Relaxed point defects in LuSc3S8Ag4 (Pm)

Each is one defect in a periodic cell, named by the atoms that it adds and removes. Nearby atoms may have rearranged, and its site needn't be the most stable one. Unless it was free, the lattice is the bulk crystal's, which may come from another functional.

One S vacancy (Ag16Lu4S31Sc12, charge +2), loosely relaxed in r2SCAN:
63
Lattice="-0.0029 7.6907 -6.5881 -0.0029 -7.6907 -6.5881 -12.8844 0 -0.0055" pbc="T T T"
Lu -11.11 0.016 -13.13
Ag -7.439 -0.408 -12.779
S -3.01 0.032 -11.942
S -5.894 -1.929 -11.2
S -9.238 0.015 -11.158
Ag -1.117 -0.021 -10.342
Sc -4.468 -0.227 -9.863
Sc -8.132 -1.915 -9.841
Sc -8.446 1.91 -9.681
Ag -12.016 1.922 -9.37
Ag -11.905 -1.939 -9.343
S -6.802 0.103 -8.758
S -6.793 3.727 -8.799
S -3.567 1.914 -8.722
S -6.88 -3.834 -8.522
S -3.549 -2.039 -8.524
S -9.924 -5.774 -7.92
S -0.549 -3.841 -7.914
S -9.901 -1.915 -7.894
S -0.555 -0.023 -7.921
S -10.04 1.919 -7.858
S -0.566 3.859 -7.918
S -9.908 5.735 -7.889
Ag -5.668 -5.78 -7.328
Ag -5.417 -1.4 -6.99
Ag -5.427 5.216 -6.981
Ag -5.147 2.106 -6.858
Sc -1.786 1.916 -6.66
Sc -1.772 -5.772 -6.643
Sc -1.765 -1.937 -6.58
Sc -1.772 5.778 -6.572
Lu -11.122 -3.867 -6.545
Lu -11.149 -0.052 -6.462
Ag -7.761 3.558 -6.54
Lu -11.174 3.871 -6.461
Ag -7.584 0.423 -6.42
Ag -7.427 -3.47 -6.183
S -2.997 -3.883 -5.361
S -2.941 -0.001 -5.353
S -2.937 3.836 -5.343
S -12.465 -5.774 -5.203
S -12.46 -1.966 -5.167
S -12.485 1.909 -5.206
S -12.461 5.804 -5.169
S -9.235 -3.876 -4.575
S -5.887 -1.935 -4.62
S -9.21 -0.004 -4.592
S -5.959 1.908 -4.576
S -9.22 3.851 -4.586
Ag -1.1 -3.832 -3.76
Ag -1.069 0.03 -3.734
Ag -1.042 3.803 -3.743
Sc -4.655 0.047 -3.358
Sc -4.44 -3.638 -3.28
Sc -8.136 -1.931 -3.271
Sc -4.662 3.773 -3.35
Sc -8.177 1.92 -3.209
Ag -11.912 -1.91 -2.751
Ag -11.882 1.909 -2.811
S -3.506 1.91 -2.03
S -3.553 -1.825 -1.927
S -6.877 -0.03 -1.94
S -0.542 -0.02 -1.32

One S vacancy (Ag16Lu4S31Sc12, charge -2), relaxed in r2SCAN:
63
Lattice="-0.0029 7.6907 -6.5881 -0.0029 -7.6907 -6.5881 -12.8844 0 -0.0055" pbc="T T T"
S -2.871 0.012 -11.837
S -5.928 -1.864 -11.158
S -5.948 1.947 -11.195
S -9.291 0.064 -11.128
Ag -0.954 0.4 -10.252
Sc -4.713 -3.836 -9.886
Sc -4.703 0.056 -9.909
Sc -8.164 -1.878 -9.785
Sc -8.167 2.006 -9.758
Ag -11.692 -1.468 -9.572
Ag -10.955 1.51 -8.876
S -6.846 3.996 -8.707
S -3.545 -1.885 -8.601
S -6.93 -3.803 -8.541
S -6.935 0.032 -8.512
S -3.669 1.972 -8.504
S -9.979 -5.805 -7.963
S -9.945 5.681 -7.983
S -0.564 -3.828 -7.922
S -0.559 0.008 -7.856
S -0.619 3.837 -7.872
S -9.984 -1.862 -7.843
Ag -5.498 -6.092 -7.012
Ag -5.366 -1.356 -7.003
Ag -8.798 1.404 -6.966
Ag -5.791 1.978 -7.031
Ag -5.316 5.177 -6.87
Sc -1.753 -5.809 -6.662
Lu -11.13 -3.897 -6.579
Sc -1.822 -1.921 -6.618
Sc -1.827 1.954 -6.625
Lu -11.105 3.704 -6.593
Sc -1.808 5.759 -6.638
Lu -11.114 7.638 -6.577
Ag -8.014 4.016 -6.522
Lu -11.259 -0.14 -6.286
Ag -7.583 7.061 -6.258
Ag -6.963 -3.704 -6.107
S -12.435 -5.807 -5.254
S -2.908 -3.876 -5.339
S -2.915 0.007 -5.287
S -2.94 3.868 -5.268
S -12.421 5.698 -5.279
S -12.486 1.931 -5.17
S -12.481 -2.059 -5.07
S -9.137 -3.785 -4.728
S -5.876 -1.839 -4.653
S -9.193 0.111 -4.649
S -5.915 1.975 -4.579
S -9.363 3.952 -4.448
Ag -0.951 -0.25 -3.767
Ag -1.087 -4.189 -3.669
Ag -0.983 4.133 -3.736
Sc -4.613 -3.796 -3.409
Sc -8.129 -1.803 -3.377
Sc -4.686 0.067 -3.332
Sc -8.129 2.003 -3.258
Ag -11.184 -3.565 -3.091
Ag -12.074 1.926 -2.729
S -3.584 -1.884 -1.984
S -6.931 0.048 -1.977
S -3.565 1.946 -1.982
S -0.545 -0.039 -1.353

One S vacancy (Ag16Lu4S31Sc12, charge -1, atomic moments summing to 0.6 μB), loosely relaxed in r2SCAN:
63
Lattice="-0.0029 7.6907 -6.5881 -0.0029 -7.6907 -6.5881 -12.8844 0 -0.0055" pbc="T T T"
S -2.892 0 -11.859
S -5.887 1.935 -11.247
S -5.946 -1.892 -11.146
S -9.29 0.041 -11.129
Ag -1.03 0.423 -10.251
Sc -4.679 0.032 -9.908
Sc -8.049 1.961 -9.902
Sc -8.169 -1.898 -9.763
Ag -11.828 -1.495 -9.487
Ag -10.877 1.625 -8.867
S -6.875 3.943 -8.679
S -3.555 -1.894 -8.599
S -6.924 -3.825 -8.527
S -6.947 0.046 -8.501
S -3.645 1.959 -8.524
S -9.974 -5.804 -7.957
S -9.956 5.702 -7.969
S -0.566 -3.841 -7.914
S -9.997 -1.883 -7.857
S -0.55 0 -7.871
S -0.58 3.824 -7.9
Ag -5.524 -6.012 -7.089
Ag -5.391 -1.386 -7.002
Ag -8.807 1.403 -7.049
Ag -5.701 1.946 -7.016
Ag -5.239 5.185 -6.853
Sc -1.746 -5.811 -6.644
Lu -11.138 -3.911 -6.567
Sc -1.834 -1.931 -6.623
Sc -1.81 1.941 -6.619
Sc -1.783 5.766 -6.645
Lu -11.113 7.65 -6.563
Lu -11.123 3.743 -6.544
Ag -7.897 4.029 -6.456
Lu -11.262 -0.149 -6.309
Ag -7.463 7.192 -6.199
Ag -7.071 -3.703 -6.087
S -2.94 -3.878 -5.354
S -2.927 0 -5.308
S -2.933 3.865 -5.297
S -12.423 5.71 -5.252
S -12.417 -5.806 -5.191
S -12.478 1.917 -5.178
S -12.504 -2.04 -5.079
S -9.209 -3.819 -4.661
S -9.163 0.113 -4.717
S -5.904 -1.866 -4.644
S -5.921 1.966 -4.578
S -9.327 3.91 -4.491
Ag -1.125 -4.164 -3.695
Ag -0.996 -0.219 -3.749
Ag -1.001 4.102 -3.733
Sc -4.612 -3.793 -3.389
Sc -8.145 -1.816 -3.362
Sc -4.686 0.056 -3.342
Sc -4.693 3.831 -3.298
Sc -8.131 1.966 -3.239
Ag -11.321 -3.36 -3.076
Ag -12.075 1.921 -2.735
S -3.565 -1.89 -2.003
S -6.94 0.016 -1.972
S -3.544 1.928 -2
S -0.538 -0.03 -1.342

One Ag vacancy (Ag15Lu4S32Sc12, charge -1), relaxed in r2SCAN:
63
Lattice="-0.0029 7.6907 -6.5881 -0.0029 -7.6907 -6.5881 -12.8844 0 -0.0055" pbc="T T T"
Lu -11.109 0.005 -13.122
Ag -7.397 -0.093 -12.697
S -2.953 0.004 -11.943
S -5.929 -1.906 -11.196
S -5.933 1.921 -11.241
S -9.304 0.009 -11.117
Ag -1.101 0.004 -10.317
Sc -4.657 0.031 -9.906
Sc -4.657 3.807 -9.908
Sc -8.14 -1.902 -9.829
Sc -8.118 1.926 -9.838
Ag -11.912 -1.923 -9.42
Ag -11.928 1.916 -9.413
S -3.553 -1.936 -8.626
S -6.895 0.007 -8.562
S -3.605 1.921 -8.595
S -6.896 3.842 -8.564
S -6.902 -3.83 -8.534
S -9.941 -5.771 -7.927
S -0.545 -3.846 -7.924
S -9.953 -1.92 -7.921
S -0.545 -0.001 -7.915
S -9.949 1.917 -7.936
S -0.547 3.846 -7.915
S -9.954 5.771 -7.924
Ag -5.466 -5.783 -7.09
Ag -5.478 -1.74 -7.043
Ag -5.475 5.566 -7.04
Sc -1.812 -5.766 -6.653
Sc -1.895 1.924 -6.693
Sc -1.824 -1.92 -6.65
Sc -1.824 5.77 -6.649
Lu -11.106 -3.852 -6.535
Lu -11.097 0.005 -6.523
Lu -11.095 3.837 -6.527
Ag -7.356 0.378 -6.18
Ag -7.364 3.455 -6.183
Ag -7.382 -3.778 -6.102
S -2.951 -3.846 -5.357
S -2.95 -0.007 -5.346
S -12.486 1.92 -5.257
S -2.951 3.854 -5.347
S -12.471 -5.77 -5.236
S -12.465 -1.924 -5.241
S -12.465 5.768 -5.239
S -5.925 -1.94 -4.608
S -9.251 0.003 -4.568
S -5.913 1.923 -4.633
S -9.249 3.848 -4.565
S -9.3 -3.848 -4.53
Ag -1.064 3.828 -3.75
Ag -1.107 -3.864 -3.725
Ag -1.062 0.009 -3.748
Sc -4.692 0.007 -3.36
Sc -4.693 3.832 -3.36
Sc -8.107 1.924 -3.259
Sc -8.138 -1.936 -3.244
Ag -11.846 1.92 -2.885
Ag -11.913 -1.935 -2.832
S -3.531 1.921 -2.056
S -3.551 -1.915 -2.037
S -6.899 -0.015 -1.948
S -0.54 -0.002 -1.333

One Lu vacancy (Ag16Lu3S32Sc12, charge -3), relaxed in r2SCAN:
63
Lattice="-0.0029 7.6907 -6.5881 -0.0029 -7.6907 -6.5881 -12.8844 0 -0.0055" pbc="T T T"
S -2.906 0.005 -11.873
S -5.89 -1.91 -11.169
S -5.892 1.917 -11.168
S -9.155 0.011 -10.998
Ag -0.831 0.001 -10.395
Sc -4.631 0 -9.909
Sc -8.075 -1.878 -9.764
Ag -11.209 -1.396 -9.803
Sc -8.075 1.897 -9.76
Ag -11.296 1.638 -9.741
S -6.837 -3.853 -8.567
S -3.514 -1.928 -8.602
S -3.509 1.925 -8.613
S -6.838 3.862 -8.553
S -6.811 0.004 -8.46
S -9.953 -5.609 -8.099
S -9.962 5.614 -8.093
S -0.554 -3.846 -7.913
S -0.554 0.001 -7.927
S -0.551 3.847 -7.911
S -9.865 -1.935 -7.818
S -9.859 1.926 -7.802
Ag -5.452 -6.177 -6.964
Ag -5.437 -2.19 -7.025
Ag -5.436 2.151 -7.038
Ag -5.434 6.215 -6.96
Sc -1.75 -5.761 -6.621
Sc -1.736 -1.92 -6.635
Sc -1.74 1.924 -6.634
Sc -1.742 5.776 -6.614
Lu -11.128 -3.907 -6.513
Lu -11.142 -0.011 -6.514
Lu -11.127 3.902 -6.503
Ag -7.518 -4.256 -6.245
Ag -7.456 4.243 -6.209
Ag -7.23 -0.01 -6.023
S -2.975 0.002 -5.388
S -2.889 -3.814 -5.291
S -2.921 3.82 -5.319
S -12.485 -5.782 -5.249
S -12.441 -1.927 -5.21
S -12.439 1.914 -5.212
S -12.515 5.726 -5.201
S -5.919 -1.948 -4.617
S -9.255 0.005 -4.559
S -5.915 1.947 -4.622
S -9.241 3.912 -4.551
S -9.247 -3.895 -4.544
Ag -0.824 -4.065 -3.781
Ag -0.893 3.998 -3.773
Sc -4.604 -3.853 -3.35
Sc -4.743 -0.005 -3.353
Ag -1.572 -0.002 -3.423
Sc -4.599 3.852 -3.356
Sc -8.168 1.938 -3.263
Sc -8.17 -1.926 -3.247
Ag -12.092 -1.73 -2.761
Ag -12.08 1.713 -2.762
S -3.584 -1.916 -1.996
S -6.932 0.004 -1.955
S -3.588 1.913 -1.994
S -0.515 0.002 -1.255
Ag -9.662 0.004 -0.189

One Lu vacancy (Ag16Lu3S32Sc12, charge -2, atomic moments summing to 0.8 μB), loosely relaxed in r2SCAN:
63
Lattice="-0.0029 7.6907 -6.5881 -0.0029 -7.6907 -6.5881 -12.8844 0 -0.0055" pbc="T T T"
S -2.915 -0.002 -11.859
S -5.883 -1.933 -11.167
S -5.89 1.911 -11.174
S -9.068 0.004 -11.08
Ag -0.856 0.007 -10.392
Ag -11.097 -1.036 -9.943
Sc -4.654 -0.017 -9.895
Sc -8.074 -1.893 -9.76
Sc -8.073 1.901 -9.779
Ag -11.511 1.93 -9.602
S -6.832 -3.877 -8.554
S -3.508 -1.951 -8.607
S -3.511 1.918 -8.621
S -6.829 -0.001 -8.459
S -6.841 3.861 -8.544
S -9.992 -5.634 -8.139
S -10.004 5.6 -8.13
S -0.545 -3.858 -7.911
S -9.946 -1.949 -7.896
S -0.536 -0.013 -7.933
S -0.548 3.83 -7.904
S -9.877 1.935 -7.824
Ag -5.432 -6.182 -6.974
Ag -5.434 -2.102 -7.038
Ag -5.419 2.123 -7.035
Ag -5.406 6.192 -6.96
Sc -1.735 -1.914 -6.652
Sc -1.755 -5.726 -6.551
Sc -1.746 1.886 -6.646
Lu -11.106 -3.918 -6.519
Lu -11.111 -0.028 -6.525
Lu -11.122 3.897 -6.496
Sc -1.746 5.729 -6.535
Ag -7.447 -4.205 -6.212
Ag -7.438 4.21 -6.2
Ag -7.25 -0.008 -6.031
S -2.944 -0.016 -5.355
S -2.891 -3.806 -5.28
S -2.944 3.785 -5.33
S -12.469 -5.8 -5.238
S -12.428 -1.935 -5.21
S -12.436 1.893 -5.217
S -12.546 5.674 -5.125
S -9.235 -3.908 -4.559
S -5.916 -1.967 -4.624
S -9.252 -0.009 -4.558
S -5.91 1.932 -4.623
S -9.233 3.907 -4.553
Ag -0.825 -3.995 -3.788
Ag -0.933 3.87 -3.773
Sc -4.779 -0.024 -3.356
Sc -4.621 -3.859 -3.34
Sc -8.166 -1.943 -3.261
Ag -1.685 -0.014 -3.29
Sc -8.16 1.934 -3.278
Sc -4.609 3.828 -3.344
Ag -12.097 -1.557 -2.788
Ag -12.105 1.566 -2.776
S -3.543 -1.899 -2.003
S -3.541 1.865 -2.001
S -6.928 -0.013 -1.941
S -0.523 -0.023 -1.194
Ag -9.51 -0.01 -0.304

One Sc vacancy (Ag16Lu4S32Sc11, charge -3), relaxed in r2SCAN:
63
Lattice="-0.0029 7.6907 -6.5881 -0.0029 -7.6907 -6.5881 -12.8844 0 -0.0055" pbc="T T T"
Lu -11.178 0.006 -13.134
Ag -7.437 -0.211 -12.744
S -3.017 0.009 -12.03
S -6.046 1.925 -11.316
S -6.017 -1.926 -11.216
S -9.339 0 -11.141
Ag -1.598 0.348 -10.08
Sc -4.765 0.031 -10.017
Ag -1.654 3.389 -10.04
Sc -8.205 1.93 -9.864
Sc -8.221 -1.904 -9.832
Ag -12.097 -1.734 -9.374
Ag -12.126 1.926 -9.321
S -3.7 1.923 -8.788
S -6.924 -3.808 -8.563
S -3.598 -1.864 -8.636
S -6.955 0.021 -8.591
S -6.959 3.836 -8.593
S -9.987 -1.944 -7.956
S -10.004 1.92 -7.969
S -0.503 3.934 -7.952
S -0.573 -3.875 -7.941
S -0.519 -0.059 -7.931
S -9.97 5.789 -7.94
S -9.876 -5.77 -7.847
Ag -5.598 -5.774 -7.165
Ag -5.388 -1.58 -6.977
Ag -5.408 5.401 -6.981
Sc -1.797 -5.759 -6.663
Sc -1.78 -1.913 -6.674
Sc -1.783 5.764 -6.684
Lu -11.176 -3.849 -6.548
Lu -11.169 -0.012 -6.538
Lu -11.169 3.851 -6.54
Ag -3.162 1.923 -6.384
Ag -7.421 -3.652 -6.15
Ag -7.37 0.405 -6.203
Ag -7.402 3.413 -6.214
S -3.01 -3.844 -5.437
S -12.482 1.922 -5.28
S -12.479 -5.765 -5.21
S -12.465 -1.943 -5.23
S -2.947 -0.226 -5.176
S -2.938 4.072 -5.177
S -12.465 5.791 -5.233
S -9.336 -3.829 -4.556
S -6.017 -1.915 -4.625
S -9.254 0.025 -4.595
S -5.912 1.928 -4.635
S -9.259 3.839 -4.59
Ag -0.892 0.18 -3.8
Ag -0.877 3.678 -3.801
Sc -4.767 -3.879 -3.428
Sc -4.655 3.87 -3.355
Sc -4.655 -0.021 -3.347
Sc -8.222 -1.923 -3.247
Ag -11.325 1.924 -3.18
Sc -8.082 1.933 -3.242
Ag -12.064 -2.075 -2.788
S -3.58 1.925 -2.051
S -3.603 -1.981 -2.04
S -6.923 -0.025 -1.977
S -0.57 0.039 -1.352

One Sc vacancy (Ag16Lu4S32Sc11, charge -2, atomic moments summing to 0.8 μB), loosely relaxed in r2SCAN:
63
Lattice="-0.0029 7.6907 -6.5881 -0.0029 -7.6907 -6.5881 -12.8844 0 -0.0055" pbc="T T T"
Lu -11.193 -0.001 -13.137
Ag -7.445 -0.198 -12.731
S -3.016 0.043 -12.011
S -6.04 1.924 -11.314
S -6.03 -1.937 -11.222
S -9.355 0.013 -11.14
Sc -4.782 0.01 -10.02
Ag -1.66 0.361 -10.022
Ag -1.729 3.344 -9.96
Sc -8.208 1.933 -9.861
Sc -8.224 -1.885 -9.83
Ag -12.091 -1.729 -9.383
Ag -12.105 1.931 -9.338
S -3.7 1.921 -8.754
S -3.595 -1.877 -8.63
S -6.948 0.023 -8.584
S -6.952 3.837 -8.585
S -6.908 -3.79 -8.547
S -0.586 -3.875 -7.967
S -9.974 -1.961 -7.963
S -9.991 1.921 -7.962
S -0.483 3.965 -7.969
S -9.89 -5.769 -7.859
S -0.504 -0.081 -7.937
S -9.956 5.807 -7.946
Ag -5.595 -5.772 -7.172
Ag -5.401 -1.609 -6.988
Ag -5.4 5.418 -6.986
Sc -1.795 -5.756 -6.677
Sc -1.773 -1.93 -6.678
Sc -1.767 5.797 -6.694
Lu -11.152 -0.035 -6.564
Lu -11.154 3.874 -6.566
Lu -11.189 -3.846 -6.548
Ag -3.264 1.933 -6.344
Ag -7.399 0.392 -6.196
Ag -7.439 3.413 -6.213
Ag -7.429 -3.683 -6.135
S -2.997 -3.876 -5.401
S -12.478 1.925 -5.301
S -12.479 -5.765 -5.212
S -12.469 -1.938 -5.233
S -2.939 -0.236 -5.177
S -2.922 4.097 -5.176
S -12.47 5.786 -5.235
S -5.902 1.931 -4.652
S -9.352 -3.837 -4.553
S -6.031 -1.901 -4.63
S -9.27 0.039 -4.559
S -9.271 3.828 -4.551
Ag -0.855 0.209 -3.837
Ag -0.844 3.612 -3.829
Sc -4.787 -3.862 -3.437
Sc -4.662 3.87 -3.354
Sc -4.665 -0.022 -3.347
Ag -11.194 1.921 -3.288
Sc -8.226 -1.933 -3.242
Sc -8.038 1.937 -3.21
Ag -12.052 -2.065 -2.798
S -3.568 1.926 -2.053
S -3.597 -1.97 -2.044
S -6.908 -0.035 -1.961
S -0.577 0.05 -1.382

One interstitial S atom (Ag16Lu4S33Sc12, charge -2), loosely relaxed in r2SCAN:
65
Lattice="-0.0029 7.6907 -6.5881 -0.0029 -7.6907 -6.5881 -12.8844 0 -0.0055" pbc="T T T"
Ag -7.771 -0.546 -12.701
S -2.889 -0.004 -11.924
S -5.882 -1.897 -11.227
S -5.836 1.921 -11.217
S -9.551 -0.315 -10.725
Ag -0.907 -0.218 -10.393
Ag -1.194 -3.304 -10.19
Sc -8.265 1.931 -10.116
Sc -4.63 0.049 -9.939
Sc -8.042 -1.972 -9.744
Ag -11.423 -2.17 -9.593
Ag -11.961 1.917 -9.332
S -3.49 -1.934 -8.665
S -6.84 0.053 -8.607
S -3.482 1.921 -8.61
S -6.846 3.793 -8.604
S -6.81 -3.902 -8.535
S -0.481 -0.034 -7.972
S -0.472 3.883 -7.973
S -0.462 -3.811 -7.853
S -9.888 1.911 -7.948
S -9.765 -2.019 -7.726
S -9.762 5.86 -7.723
Ag -5.369 -2.101 -7.074
Ag -5.468 1.914 -7.072
Ag -5.343 6.02 -7.056
Ag -5.357 -5.741 -7.03
Sc -1.755 -5.76 -6.657
Sc -1.757 -1.914 -6.653
Sc -1.695 1.926 -6.706
Sc -1.755 5.767 -6.65
Lu -11.053 0.003 -6.554
Lu -11.036 3.824 -6.559
Lu -10.871 -7.512 -6.458
Lu -10.867 -4.024 -6.453
Ag -7.413 -0.14 -6.233
Ag -7.355 4.005 -6.213
Ag -7.747 -3.309 -6.101
S -8.83 -5.766 -6.022
S -2.872 0.019 -5.357
S -2.876 3.836 -5.362
S -2.895 -3.832 -5.339
S -12.416 -1.934 -5.286
S -12.416 1.923 -5.349
S -12.41 5.773 -5.294
S -12.484 -5.77 -5.185
S -5.884 -1.948 -4.642
S -9.214 0.013 -4.555
S -5.926 1.923 -4.628
S -9.201 3.838 -4.566
S -9.55 -3.523 -4.136
Ag -0.919 -3.651 -3.805
Ag -1.188 -0.541 -3.6
Sc -4.635 -3.9 -3.351
Sc -4.641 0.028 -3.401
Sc -4.638 3.807 -3.398
Sc -8.039 -1.866 -3.151
Sc -8.25 1.926 -3.164
Ag -11.463 -1.739 -2.967
Ag -12.752 1.925 -2.949
S -3.489 -1.917 -2.08
S -3.469 1.919 -2.079
S -6.806 0.064 -1.945
S -10.447 1.925 -1.899
S -0.461 -0.026 -1.265

One interstitial S atom (Ag16Lu4S33Sc12, charge -1, atomic moments summing to 0.8 μB), loosely relaxed in r2SCAN:
65
Lattice="-0.0029 7.6907 -6.5881 -0.0029 -7.6907 -6.5881 -12.8844 0 -0.0055" pbc="T T T"
Ag -7.754 -0.491 -12.743
S -2.907 -0.008 -11.928
S -5.883 -1.9 -11.216
S -5.839 1.921 -11.194
S -9.512 -0.33 -10.824
Ag -0.961 -0.226 -10.374
Ag -1.169 -3.338 -10.214
Sc -8.24 1.936 -10.018
Sc -4.624 0.056 -9.923
Sc -4.628 3.784 -9.927
Sc -8.02 -1.999 -9.753
Ag -11.41 -2.037 -9.626
Ag -12.013 1.91 -9.325
S -3.496 -1.929 -8.663
S -6.853 0.042 -8.594
S -3.468 1.921 -8.599
S -6.854 3.806 -8.593
S -6.825 -3.914 -8.502
S -0.489 -0.045 -7.964
S -9.913 1.919 -7.965
S -0.487 3.891 -7.967
S -0.483 -3.813 -7.866
S -9.796 -2.001 -7.772
S -9.797 5.841 -7.772
Ag -5.37 -2.053 -7.063
Ag -5.445 1.928 -7.061
Ag -5.28 -5.748 -6.988
Ag -5.327 5.987 -7.036
Sc -1.783 -1.912 -6.655
Sc -1.691 1.925 -6.689
Sc -1.783 5.76 -6.655
Sc -1.774 -5.761 -6.649
Lu -10.96 -7.534 -6.504
Lu -10.953 -3.997 -6.491
Lu -11.067 0.008 -6.545
Lu -11.071 3.829 -6.549
Ag -7.397 -0.117 -6.212
Ag -7.35 3.997 -6.201
Ag -7.719 -3.425 -6.141
S -8.813 -5.804 -5.888
S -2.882 0.022 -5.353
S -2.885 3.829 -5.353
S -2.902 -3.834 -5.336
S -12.43 -1.939 -5.291
S -12.423 1.921 -5.327
S -12.431 5.779 -5.294
S -12.493 -5.771 -5.186
S -5.874 -1.944 -4.638
S -9.214 0.019 -4.56
S -5.913 1.925 -4.618
S -9.203 3.834 -4.575
S -9.479 -3.506 -4.25
Ag -0.949 -3.641 -3.791
Ag -1.17 -0.511 -3.623
Sc -4.626 0.025 -3.389
Sc -4.623 3.811 -3.384
Sc -8.005 -1.837 -3.164
Sc -8.223 1.928 -3.208
Ag -11.431 -1.82 -3.022
Ag -12.665 1.925 -2.924
S -3.494 -1.924 -2.08
S -3.461 1.92 -2.084
S -6.815 0.078 -1.918
S -10.38 1.931 -1.848
S -0.483 -0.03 -1.279

One interstitial Ag atom (Ag17Lu4S32Sc12, charge +1), loosely relaxed in r2SCAN:
65
Lattice="-0.0029 7.6907 -6.5881 -0.0029 -7.6907 -6.5881 -12.8844 0 -0.0055" pbc="T T T"
Lu -11.159 0.009 -13.119
Ag -7.519 0.051 -12.729
S -2.978 0.001 -11.957
S -5.984 -1.95 -11.232
S -5.979 1.936 -11.225
S -9.362 0.002 -11.097
Ag -1.097 -0.002 -10.336
Sc -4.745 -0.016 -10.067
Sc -8.188 -1.886 -9.807
Sc -8.187 1.89 -9.8
Ag -11.89 -1.898 -9.409
Ag -11.894 1.897 -9.408
S -6.93 -3.843 -8.582
S -3.595 -1.929 -8.635
S -3.576 1.908 -8.65
S -6.92 3.822 -8.562
S -6.911 0 -8.539
S -9.932 -5.775 -7.899
S -0.574 -3.85 -7.923
S -9.954 -1.934 -7.888
S -0.587 -0.005 -7.92
S -9.953 1.916 -7.891
S -0.574 3.846 -7.925
S -9.939 5.766 -7.886
Ag -4.647 0.046 -7.065
Ag -5.432 5.907 -7.054
Ag -5.387 -5.844 -7.039
Ag -5.265 -2.768 -6.871
Ag -5.131 2.898 -6.834
Sc -1.81 -5.784 -6.662
Sc -1.812 -1.933 -6.652
Sc -1.801 1.927 -6.652
Sc -1.811 5.793 -6.668
Lu -11.143 -3.865 -6.521
Lu -11.134 -0.006 -6.527
Lu -11.141 3.84 -6.52
Ag -7.73 -4.217 -6.277
Ag -7.692 4.13 -6.244
Ag -7.345 -0.052 -6.091
S -2.985 -3.85 -5.366
S -2.978 3.849 -5.362
S -12.512 -5.772 -5.212
S -12.499 -1.942 -5.224
S -2.875 -0.001 -5.244
S -12.501 1.929 -5.225
S -12.507 5.768 -5.217
S -5.967 -1.916 -4.622
S -5.969 1.891 -4.649
S -9.352 -3.862 -4.484
S -9.32 -0.01 -4.543
S -9.36 3.861 -4.482
Ag -1.092 -3.914 -3.754
Ag -0.771 -0.013 -3.776
Ag -1.068 3.898 -3.756
Sc -4.706 -3.821 -3.369
Sc -4.714 3.798 -3.37
Sc -8.182 -1.921 -3.26
Sc -4.706 -0.006 -3.335
Sc -8.181 1.91 -3.286
Ag -11.845 -2.109 -2.838
Ag -11.848 2.083 -2.839
S -3.547 -1.924 -2.061
S -3.537 1.911 -2.07
S -6.927 -0.001 -1.965
S -0.574 0.001 -1.337

One interstitial Lu atom (Ag16Lu5S32Sc12, charge +3), loosely relaxed in r2SCAN:
65
Lattice="-0.0029 7.6907 -6.5881 -0.0029 -7.6907 -6.5881 -12.8844 0 -0.0055" pbc="T T T"
Lu -11.063 -0.035 -13.088
Ag -7.599 0.314 -12.819
S -2.741 0.105 -11.692
S -5.92 -1.912 -11.203
S -9.286 0.036 -11.072
S -5.866 1.919 -11.137
Ag -1.409 -1.341 -10.002
Lu -1.456 1.915 -9.971
Sc -4.73 -0.076 -9.889
Ag -11.082 2.039 -9.851
Sc -8.161 -1.928 -9.832
Sc -8.035 1.92 -9.743
Ag -11.596 -2.489 -9.622
S -6.92 -3.868 -8.578
S -3.583 -1.991 -8.551
S -6.893 -0.049 -8.489
S -3.623 1.916 -8.535
S -6.886 3.886 -8.488
S -0.59 0.106 -8.041
S -0.594 3.728 -8.042
S -9.9 -5.782 -7.87
S -0.531 -3.821 -7.908
S -9.905 -1.945 -7.909
S -9.915 5.772 -7.917
S -9.794 1.925 -7.794
Ag -5.738 1.913 -7.104
Ag -5.566 -2.248 -7.019
Ag -5.549 6.048 -7.025
Ag -5.215 -5.809 -6.889
Sc -1.798 -5.764 -6.815
Sc -1.787 -1.888 -6.663
Sc -1.788 5.736 -6.663
Lu -11.095 -0.012 -6.592
Lu -11.112 3.853 -6.59
Lu -11.055 -3.837 -6.505
Sc -1.86 1.923 -6.522
Ag -7.598 -4.256 -6.247
Ag -7.425 -0.2 -6.067
Ag -7.428 4.019 -6.065
S -12.483 -1.909 -5.287
S -2.96 -0.031 -5.326
S -12.488 1.916 -5.285
S -2.96 3.876 -5.326
S -12.489 5.74 -5.28
S -12.479 -5.777 -5.236
S -2.732 -3.954 -5.096
S -5.944 1.916 -4.653
S -5.917 -1.942 -4.613
S -9.272 -3.874 -4.493
S -9.342 -0.007 -4.523
S -9.348 3.858 -4.527
Ag -1.16 0.376 -3.664
Ag -1.153 3.474 -3.671
Ag -1.374 -2.505 -3.416
Sc -4.728 0.002 -3.379
Sc -4.731 3.826 -3.377
Sc -4.724 -3.784 -3.304
Sc -8.149 1.929 -3.293
Sc -8.15 -1.913 -3.235
Ag -11.558 -1.296 -3.064
Ag -11.59 1.931 -3.012
S -3.548 1.914 -2.064
S -3.571 -1.872 -1.972
S -6.91 0.024 -1.984
S -0.526 -0.027 -1.316
